Relaxed surfaces of Ca4RhZn3 (Pmm2)

Miller indices refer to the conventional cell with roughly a = 4.2 Å, b = 4.4 Å, c = 11.1 Å. A slab's termination, or an adsorbate's site, needn't be the most stable one. Unless it was free, the lattice is the bulk crystal's, which may come from another functional.

A (001) slab (4 Ca, 1 Rh and 3 Zn atoms), relaxed in RPBE with the first 5 atoms held:
8
Lattice="4.2881 0 0 0 4.3963 0 0 0 23.8041" pbc="T T F"
Ca 2.144 0 6.36
Zn 0 2.198 7.063
Rh 0 0 8.372
Ca 2.144 2.198 9.278
Ca 0 0 11.544
Zn 2.144 2.198 12.645
Zn 2.144 0 14.049
Ca 0 2.198 15

A (001) slab with H added as an adsorbate (8 Ca, 1 H, 2 Rh and 6 Zn atoms), relaxed in RPBE with the first 10 atoms held:
17
Lattice="4.2881 4.3963 0 -4.2881 4.3963 0 0 0 23.8041" pbc="T T F"
Ca -2.144 4.396 6.36
Ca 2.144 4.396 6.36
Zn 0 2.198 7.063
Zn 0 6.594 7.063
Rh 0 0 8.372
Rh 0 4.396 8.372
Ca -2.144 2.198 9.278
Ca 2.144 2.198 9.278
Ca 0 0 11.544
Ca 0 4.396 11.544
Zn 2.089 2.197 12.642
Zn 2.089 6.596 12.642
Zn 2.256 4.396 14.042
Zn -2.302 4.396 14.121
Ca -0.09 2.37 14.974
Ca -0.09 6.422 14.974
H -1.121 4.396 15.531

A (001) slab with H added as an adsorbate (8 Ca, 1 H, 2 Rh and 6 Zn atoms), relaxed in RPBE with the first 10 atoms held:
17
Lattice="4.2881 4.3963 0 -4.2881 4.3963 0 0 0 23.8041" pbc="T T F"
Ca -2.144 4.396 6.36
Ca 2.144 4.396 6.36
Zn 0 2.198 7.063
Zn 0 6.594 7.063
Rh 0 0 8.372
Rh 0 4.396 8.372
Ca -2.144 2.198 9.278
Ca 2.144 2.198 9.278
Ca 0 0 11.544
Ca 0 4.396 11.544
Zn -2.144 2.198 12.576
Zn 2.144 2.198 12.576
Zn -2.202 4.396 14.034
Zn 2.202 4.396 14.034
H 0 0 14.188
Ca 0 2.219 14.909
Ca 0 6.573 14.909

A (001) slab with H added as an adsorbate (8 Ca, 1 H, 2 Rh and 6 Zn atoms), relaxed in RPBE with the first 10 atoms held:
17
Lattice="4.2881 4.3963 0 -4.2881 4.3963 0 0 0 23.8041" pbc="T T F"
Ca -2.144 4.396 6.36
Ca 2.144 4.396 6.36
Zn 0 2.198 7.063
Zn 0 6.594 7.063
Rh 0 0 8.372
Rh 0 4.396 8.372
Ca -2.144 2.198 9.278
Ca 2.144 2.198 9.278
Ca 0 0 11.544
Ca 0 4.396 11.544
Zn -2.144 2.198 12.626
Zn 2.144 2.198 12.626
Zn -2.144 4.396 14.052
Zn 2.144 4.396 14.054
Ca 0 2.198 14.989
Ca 0 6.594 14.989
H -2.144 4.396 15.769

A (001) slab with OH added as an adsorbate (8 Ca, 1 H, 1 O, 2 Rh and 6 Zn atoms), relaxed in RPBE with the first 10 atoms held:
18
Lattice="4.2881 4.3963 0 -4.2881 4.3963 0 0 0 23.8041" pbc="T T F"
Ca -2.144 4.396 6.36
Ca 2.144 4.396 6.36
Zn 0 2.198 7.063
Zn 0 6.594 7.063
Rh 0 0 8.372
Rh 0 4.396 8.372
Ca -2.144 2.198 9.278
Ca 2.144 2.198 9.278
Ca 0 0 11.544
Ca 0 4.396 11.544
Zn -2.142 2.196 12.746
Zn 2.146 2.2 12.746
Zn -1.779 4.396 14.054
Zn 1.758 4.396 14.062
Ca 0 1.843 15.17
Ca 0 6.949 15.17
O 4.183 4.396 16.484
H 3.664 4.396 17.304

A (001) slab with OH added as an adsorbate (8 Ca, 1 H, 1 O, 2 Rh and 6 Zn atoms), relaxed in RPBE with the first 8 atoms held:
18
Lattice="4.2881 4.3963 0 -4.2881 4.3963 0 0 0 23.8041" pbc="T T F"
Ca 0 2.198 6.312
Ca 0 6.594 6.312
Zn -2.144 4.396 7.26
Zn 2.144 4.396 7.26
Zn -2.144 2.198 8.67
Zn 2.144 2.198 8.67
Ca 0 0 9.76
Ca 0 4.396 9.76
Ca -2.13 2.198 11.985
Ca 2.137 2.198 12.041
Rh -0.001 4.403 13
Rh -0.001 8.786 13
Zn -0.227 2.198 14.211
Zn 0.227 6.594 14.211
Ca 2.136 4.144 15.113
Ca -2.152 4.649 15.113
O 2.006 2.198 16.361
H 1.433 2.198 17.145

A (001) slab with OH added as an adsorbate (8 Ca, 1 H, 1 O, 2 Rh and 6 Zn atoms), relaxed in RPBE with the first 10 atoms held:
18
Lattice="4.2881 4.3963 0 -4.2881 4.3963 0 0 0 23.8041" pbc="T T F"
Ca -2.144 4.396 6.36
Ca 2.144 4.396 6.36
Zn 0 2.198 7.063
Zn 0 6.594 7.063
Rh 0 0 8.372
Rh 0 4.396 8.372
Ca -2.144 2.198 9.278
Ca 2.144 2.198 9.278
Ca 0 0 11.544
Ca 0 4.396 11.544
Zn 2.139 2.196 12.644
Zn 2.139 6.571 12.628
Zn -2.144 4.289 13.953
Zn 2.145 4.472 13.99
Ca -0.31 6.555 15.248
Ca 0.29 2.161 15.255
O -2.152 6.446 16.587
H -2.152 5.957 17.426

A (001) slab (8 Ca, 2 Rh and 6 Zn atoms), relaxed in RPBE with the first 10 atoms held:
16
Lattice="4.2881 4.3963 0 -4.2881 4.3963 0 0 0 23.8041" pbc="T T F"
Ca -2.144 4.396 6.36
Ca 2.144 4.396 6.36
Zn 0 2.198 7.063
Zn 0 6.594 7.063
Rh 0 0 8.372
Rh 0 4.396 8.372
Ca -2.144 2.198 9.278
Ca 2.144 2.198 9.278
Ca 0 0 11.544
Ca 0 4.396 11.544
Zn -2.144 2.198 12.648
Zn 2.144 2.198 12.648
Zn -2.139 4.396 14.072
Zn 2.139 4.396 14.072
Ca 0 2.194 15.007
Ca 0 6.598 15.007

A (100) slab with Ca8 beyond the crystal's formula (24 Ca, 4 Rh and 12 Zn atoms), relaxed in r2SCAN:
40
Lattice="4.2884 0 0 0 22.1281 0 0 0 27.7069" pbc="T T F"
Ca 0 0.168 7.586
Ca 2.144 3.442 7.606
Zn 2.144 1.037 9.539
Zn 0 2.528 9.553
Ca 0 5.779 9.809
Ca 2.144 8.894 9.806
Ca 0 16.9 9.763
Ca 2.144 19.989 9.895
Rh 0 8.069 11.558
Rh 0 18.989 11.647
Ca 0 0.093 11.748
Ca 2.144 3.34 11.74
Zn 2.144 17.647 11.739
Zn 2.144 6.677 11.751
Ca 2.144 14.401 11.834
Ca 0 11.071 11.892
Zn 2.144 1.055 13.853
Zn 0 2.462 13.853
Ca 0 5.82 13.853
Ca 2.144 8.827 13.853
Zn 2.144 12.101 13.853
Zn 0 13.511 13.853
Ca 0 16.876 13.853
Ca 2.144 19.887 13.853
Ca 0 11.071 15.815
Ca 2.144 14.401 15.873
Ca 0 0.093 15.959
Ca 2.144 3.34 15.967
Zn 2.144 6.677 15.956
Zn 2.144 17.647 15.968
Rh 0 8.069 16.149
Rh 0 18.989 16.06
Ca 2.144 19.989 17.812
Ca 0 5.779 17.898
Ca 2.144 8.894 17.901
Ca 0 16.9 17.944
Zn 2.144 1.037 18.168
Zn 0 2.528 18.154
Ca 0 0.168 20.121
Ca 2.144 3.442 20.101

A (100) slab with Ca6RhZn beyond the crystal's formula (14 Ca, 3 Rh and 7 Zn atoms), relaxed in r2SCAN:
24
Lattice="4.2884 0 0 0 11.0641 0 0 0 27.7069" pbc="T T F"
Ca 0 5.844 7.643
Ca 2.144 8.952 7.707
Rh 0 8.056 9.398
Zn 2.144 6.665 9.577
Ca 0 0.01 9.838
Ca 2.144 3.378 9.762
Ca 0 5.861 11.71
Ca 2.144 8.809 11.744
Zn 2.144 1.06 11.781
Zn 0 2.463 11.755
Ca 0 -0.001 13.853
Ca 2.144 3.391 13.853
Zn 2.144 6.645 13.853
Rh 0 7.929 13.853
Zn 2.144 1.06 15.926
Zn 0 2.463 15.952
Ca 0 5.861 15.997
Ca 2.144 8.809 15.963
Ca 0 0.01 17.869
Ca 2.144 3.378 17.945
Zn 2.144 6.665 18.13
Rh 0 8.056 18.309
Ca 2.144 8.952 20
Ca 0 5.844 20.064

A (100) slab with Ca6Zn2 beyond the crystal's formula (14 Ca, 2 Rh and 8 Zn atoms), relaxed in r2SCAN:
24
Lattice="4.2884 0 0 0 11.0641 0 0 0 27.7069" pbc="T T F"
Ca 0 0.149 7.556
Ca 2.144 3.426 7.575
Zn 2.144 1.012 9.5
Zn 0 2.524 9.511
Ca 0 5.784 9.777
Ca 2.144 8.894 9.876
Ca 0 0.091 11.713
Ca 2.144 3.317 11.696
Rh 0 7.956 11.695
Zn 2.144 6.616 11.781
Zn 2.144 1.08 13.853
Zn 0 2.441 13.853
Ca 0 5.795 13.853
Ca 2.144 8.863 13.853
Zn 2.144 6.616 15.926
Ca 0 0.091 15.994
Ca 2.144 3.317 16.011
Rh 0 7.956 16.012
Ca 2.144 8.894 17.831
Ca 0 5.784 17.93
Zn 2.144 1.012 18.207
Zn 0 2.524 18.196
Ca 2.144 3.426 20.132
Ca 0 0.149 20.151

A (100) slab with Ca6 beyond the crystal's formula (30 Ca, 6 Rh and 18 Zn atoms), relaxed in r2SCAN:
54
Lattice="4.2884 0 0 0 22.1281 0 0 0 31.9359" pbc="T T F"
Ca 0 5.779 7.693
Ca 2.144 8.908 7.704
Rh 0 8.028 9.406
Zn 2.144 6.632 9.599
Ca 2.144 14.389 9.681
Ca 2.144 3.283 9.789
Ca 0 11.067 9.793
Ca 0 5.869 11.706
Ca 2.144 8.827 11.716
Zn 2.144 12.139 11.73
Zn 0 13.594 11.675
Zn 0 2.427 11.821
Ca 0 16.852 11.854
Ca 2.144 20.058 11.945
Zn 2.144 1.119 11.996
Rh 0 19.05 13.72
Zn 2.144 6.697 13.842
Rh 0 7.982 13.829
Ca 0 11.097 13.822
Zn 2.144 17.729 13.832
Ca 2.144 3.472 13.927
Ca 2.144 14.425 13.855
Ca 0 0.026 13.968
Zn 2.144 1.099 15.968
Zn 0 2.492 15.968
Ca 0 5.961 15.968
Ca 2.144 8.889 15.968
Zn 2.144 12.144 15.968
Zn 0 13.494 15.968
Ca 0 16.898 15.968
Ca 2.144 19.884 15.968
Ca 0 0.026 17.968
Ca 2.144 3.472 18.009
Zn 2.144 6.697 18.094
Rh 0 7.982 18.107
Ca 0 11.097 18.114
Ca 2.144 14.425 18.081
Zn 2.144 17.729 18.104
Rh 0 19.05 18.216
Zn 2.144 1.119 19.94
Ca 2.144 20.058 19.991
Zn 0 2.427 20.115
Ca 0 16.852 20.082
Ca 0 5.869 20.23
Ca 2.144 8.827 20.22
Zn 2.144 12.139 20.206
Zn 0 13.594 20.261
Ca 2.144 3.283 22.147
Ca 0 11.067 22.143
Zn 2.144 6.632 22.337
Ca 2.144 14.389 22.255
Rh 0 8.028 22.53
Ca 0 5.779 24.243
Ca 2.144 8.908 24.232

A (100) slab with Ca10Zn4 beyond the crystal's formula (26 Ca, 4 Rh and 16 Zn atoms), relaxed in r2SCAN:
46
Lattice="4.2884 0 0 0 22.1281 0 0 0 27.7069" pbc="T T F"
Ca 0 0.19 7.552
Ca 2.144 3.455 7.582
Ca 2.144 14.25 7.622
Zn 2.144 1.041 9.504
Zn 0 2.542 9.523
Zn 0 13.481 9.586
Ca 0 16.806 9.717
Ca 0 5.804 9.774
Ca 2.144 8.982 9.816
Zn 2.144 12.153 9.796
Ca 2.144 19.972 9.845
Rh 0 8.009 11.62
Rh 0 19.007 11.642
Ca 0 0.093 11.709
Ca 2.144 3.336 11.712
Zn 2.144 6.681 11.736
Zn 2.144 17.687 11.726
Ca 0 11.113 11.811
Ca 2.144 14.459 11.796
Zn 2.144 1.078 13.853
Zn 0 2.449 13.853
Ca 0 5.825 13.853
Ca 2.144 8.851 13.853
Zn 2.144 12.161 13.853
Zn 0 13.527 13.853
Ca 0 16.945 13.853
Ca 2.144 19.928 13.853
Ca 0 11.113 15.896
Ca 2.144 14.459 15.911
Ca 0 0.093 15.997
Ca 2.144 3.336 15.995
Zn 2.144 6.681 15.971
Zn 2.144 17.687 15.981
Rh 0 8.009 16.087
Rh 0 19.007 16.065
Ca 0 5.804 17.933
Ca 2.144 8.982 17.891
Zn 2.144 12.153 17.911
Ca 2.144 19.972 17.862
Ca 0 16.806 17.99
Zn 0 13.481 18.121
Zn 2.144 1.041 18.203
Zn 0 2.542 18.184
Ca 2.144 3.455 20.125
Ca 2.144 14.25 20.085
Ca 0 0.19 20.155

A (100) slab with Ca14Zn4 beyond the crystal's formula (30 Ca, 4 Rh and 16 Zn atoms), relaxed in r2SCAN:
50
Lattice="4.2884 0 0 0 22.1281 0 0 0 31.9359" pbc="T T F"
Ca 2.144 7.506 8.683
Ca 0 0.234 9.667
Ca 2.144 3.579 9.668
Ca 0 11.024 9.68
Ca 2.144 14.455 9.664
Zn 2.144 1.11 11.588
Zn 0 2.585 11.617
Zn 2.144 12.121 11.622
Zn 0 13.57 11.587
Ca 0 5.957 11.761
Ca 0 16.886 11.861
Ca 2.144 20.026 11.98
Ca 2.144 8.977 12.083
Ca 0 0.161 13.823
Ca 2.144 3.41 13.774
Ca 2.144 14.448 13.794
Rh 0 19.07 13.788
Zn 2.144 6.653 13.887
Rh 0 7.998 13.88
Ca 0 11.236 13.866
Zn 2.144 17.743 13.87
Zn 2.144 1.163 15.968
Zn 0 2.516 15.968
Ca 0 5.845 15.968
Ca 2.144 8.906 15.968
Zn 2.144 12.235 15.968
Zn 0 13.604 15.968
Ca 0 16.933 15.968
Ca 2.144 19.985 15.968
Zn 2.144 6.653 18.049
Ca 0 0.161 18.113
Rh 0 7.998 18.056
Ca 0 11.236 18.07
Ca 2.144 14.448 18.142
Zn 2.144 17.743 18.066
Rh 0 19.07 18.148
Ca 2.144 3.41 18.162
Ca 2.144 8.977 19.853
Ca 2.144 20.026 19.956
Ca 0 16.886 20.074
Ca 0 5.957 20.175
Zn 2.144 1.11 20.348
Zn 0 2.585 20.319
Zn 2.144 12.121 20.314
Zn 0 13.57 20.349
Ca 0 0.234 22.268
Ca 2.144 3.579 22.268
Ca 0 11.024 22.256
Ca 2.144 14.455 22.272
Ca 2.144 7.506 23.253

A (100) slab with Ca10 beyond the crystal's formula (26 Ca, 4 Rh and 12 Zn atoms), relaxed in r2SCAN:
42
Lattice="4.2884 0 0 0 22.1281 0 0 0 27.7069" pbc="T T F"
Ca 0 11.138 7.62
Ca 2.144 14.404 7.621
Ca 0 1.697 8.672
Zn 2.144 12.011 9.57
Zn 0 13.514 9.572
Ca 0 5.651 9.705
Ca 0 16.822 9.761
Ca 2.144 20.063 9.771
Ca 2.144 8.801 9.905
Rh 0 7.768 11.647
Rh 0 19.059 11.574
Ca 2.144 3.153 11.686
Zn 2.144 6.441 11.718
Ca 2.144 14.358 11.739
Zn 2.144 17.723 11.693
Ca 0 11.056 11.759
Ca 0 22.047 11.92
Zn 2.144 0.995 13.853
Zn 0 2.351 13.853
Ca 0 5.654 13.853
Ca 2.144 8.682 13.853
Zn 2.144 12.039 13.853
Zn 0 13.459 13.853
Ca 0 16.866 13.853
Ca 2.144 19.811 13.853
Ca 0 22.047 15.787
Ca 0 11.056 15.948
Ca 2.144 3.153 16.021
Zn 2.144 6.441 15.989
Ca 2.144 14.358 15.968
Zn 2.144 17.723 16.014
Rh 0 7.768 16.06
Rh 0 19.059 16.133
Ca 2.144 8.801 17.802
Ca 0 16.822 17.946
Ca 2.144 20.063 17.936
Ca 0 5.651 18.002
Zn 2.144 12.011 18.137
Zn 0 13.514 18.135
Ca 0 1.697 19.035
Ca 0 11.138 20.087
Ca 2.144 14.404 20.086

A (100) slab with Ca14Rh2Zn2 beyond the crystal's formula (30 Ca, 6 Rh and 14 Zn atoms), relaxed in r2SCAN:
50
Lattice="4.2884 0 0 0 22.1281 0 0 0 31.9359" pbc="T T F"
Ca 0 1.737 8.871
Ca 0 16.939 9.703
Ca 0 5.67 9.769
Ca 2.144 8.84 9.787
Ca 2.144 20.131 9.838
Rh 0 7.968 11.501
Rh 0 19.038 11.557
Zn 2.144 6.594 11.693
Zn 2.144 17.696 11.651
Ca 2.144 3.236 11.838
Ca 2.144 14.384 11.803
Ca 0 10.989 11.908
Ca 0 22.018 12.08
Ca 0 5.808 13.83
Zn 2.144 12.067 13.847
Zn 0 13.452 13.813
Ca 0 16.826 13.794
Zn 0 2.41 13.905
Ca 2.144 8.754 13.851
Ca 2.144 19.744 13.911
Zn 2.144 0.976 13.967
Ca 2.144 3.372 15.968
Zn 2.144 6.604 15.968
Rh 0 7.887 15.968
Ca 0 11.015 15.968
Ca 2.144 14.347 15.968
Zn 2.144 17.552 15.968
Rh 0 18.849 15.968
Ca 0 22.006 15.968
Zn 2.144 0.976 17.969
Zn 0 2.41 18.03
Ca 2.144 19.744 18.025
Ca 0 5.808 18.106
Ca 2.144 8.754 18.085
Zn 2.144 12.067 18.089
Zn 0 13.452 18.123
Ca 0 16.826 18.142
Ca 0 22.018 19.856
Ca 0 10.989 20.028
Ca 2.144 3.236 20.098
Ca 2.144 14.384 20.133
Zn 2.144 6.594 20.243
Zn 2.144 17.696 20.285
Rh 0 7.968 20.435
Rh 0 19.038 20.379
Ca 2.144 8.84 22.149
Ca 2.144 20.131 22.098
Ca 0 5.67 22.167
Ca 0 16.939 22.233
Ca 0 1.737 23.065
